Relaxed structures from a DFT study of the reaction O-HfCl3* + N2H4 → O-HfCl2(NHNH2)* + HCl (co-reactant's ligand exchange; following O-H* + HfCl4 → O-HfCl3* + HCl; the grafted Hf is bonded to one O and one OH of the surface) on α-cristobalite SiO2(101) with 4.9 single silanols per nm²

They can include metastable forms and reference structures, such as a clean host or a free molecule. Learned potentials proposed many of the starting structures, and made any amorphous part.

A slab (Cl2H18HfN2O64Si32), relaxed in r2SCAN+rVV10 with the first 40 atoms held:
119
Lattice="12.8567 0 0 -2.0524 12.6918 0 0 0 27.5" pbc="T T F"
H 7.08 2.814 6
H 3.353 5.987 6
H -0.375 9.16 6
H 8.755 12.333 6
H 1.73 0.184 6.474
H 10.859 3.357 6.474
H 7.132 6.53 6.474
H 3.405 9.703 6.474
O 5.86 1.102 7.332
O 2.133 4.275 7.332
O 11.262 7.448 7.332
O 7.535 10.621 7.332
Si 6.589 2.542 7.355
Si 2.862 5.715 7.355
Si -0.866 8.888 7.355
Si 8.264 12.061 7.355
Si 2.254 0.295 7.843
O 9.267 0.518 7.773
Si 11.383 3.467 7.843
O 5.539 3.691 7.773
Si 7.656 6.64 7.843
O 1.812 6.864 7.773
Si 3.929 9.813 7.843
O 10.941 10.037 7.773
O 0 2.816 7.898
O 9.129 5.989 7.898
O 5.402 9.162 7.898
O 1.675 12.335 7.898
Si 5.232 0.017 8.345
O 2.383 1.84 8.29
Si 1.505 3.19 8.345
O 11.512 5.013 8.29
Si 10.634 6.363 8.345
O 7.785 8.186 8.29
Si 6.907 9.536 8.345
O 4.058 11.358 8.29
O 7.806 2.577 8.414
O 4.078 5.75 8.414
O 0.351 8.923 8.414
O 9.481 12.096 8.414
Si 9.11 1.721 8.849
Si 5.378 4.89 8.85
Si 10.774 11.237 8.848
O 10.408 2.68 8.861
O 6.678 5.849 8.864
Si 1.651 8.065 8.853
O 2.952 9.022 8.865
O -0.773 12.185 8.867
O 5.24 0.619 9.849
O 1.533 3.846 9.815
O 10.678 7.02 9.816
O 6.908 10.175 9.827
O 8.954 1.15 10.348
O 5.199 4.288 10.339
O 10.508 10.667 10.335
O 1.474 7.483 10.352
O 0.169 2.123 11.237
O 9.212 5.356 11.2
Si 4.625 0.404 11.327
Si 0.894 3.571 11.263
Si 10.007 6.764 11.253
O 5.468 8.559 11.304
Si 6.274 9.967 11.293
O 1.762 11.692 11.352
O -0.159 4.744 11.618
O 8.989 7.964 11.597
O 3.625 1.626 11.675
O 5.289 11.189 11.657
Si 11.057 10.826 11.846
Si 9.464 1.389 11.868
Si 5.709 4.517 11.859
Si 1.945 7.673 11.889
O -0.336 10.155 11.929
O 10.929 0.76 12.116
O 7.181 3.905 12.101
O 3.423 7.071 12.142
O 9.598 2.961 12.217
O 5.83 6.095 12.177
Si 8.722 4.308 12.34
O 2.046 9.235 12.294
O -1.628 12.379 12.26
O 5.793 0.415 12.445
Si 12.484 1.089 12.371
O 2.07 3.633 12.367
O 11.165 6.758 12.383
Si 4.972 7.444 12.368
O 7.463 9.964 12.386
Si 1.156 10.585 12.362
Si -0.38 5.885 12.748
O 8.402 0.664 12.832
Si 3.385 2.788 12.78
O 4.671 3.769 12.847
O 0.901 6.87 12.831
Si 8.76 9.079 12.75
O 10.049 10.051 12.848
Si 5.114 12.32 12.817
O -0.138 1.768 13.834
O 8.931 5.001 13.804
O 5.184 8.003 13.89
O 1.169 11.156 13.875
H 0.771 1.753 14.165
O 2.978 2.18 14.227
H 9.83 4.952 14.157
O -0.732 5.186 14.178
H 6.103 8.164 14.153
O 8.383 8.341 14.154
H -0.363 4.312 14.342
H 8.731 7.452 14.291
O 5.062 11.69 14.296
H 4.409 10.994 14.513
H 3.603 1.692 14.778
H 3.835 8.984 14.888
N 3.296 9.732 15.321
Hf 1.716 10.896 15.705
Cl 4.343 0.363 16.51
N 3.489 9.9 16.738
Cl 0.022 9.731 16.818
H 4.357 10.375 16.969
H 3.399 9.036 17.26
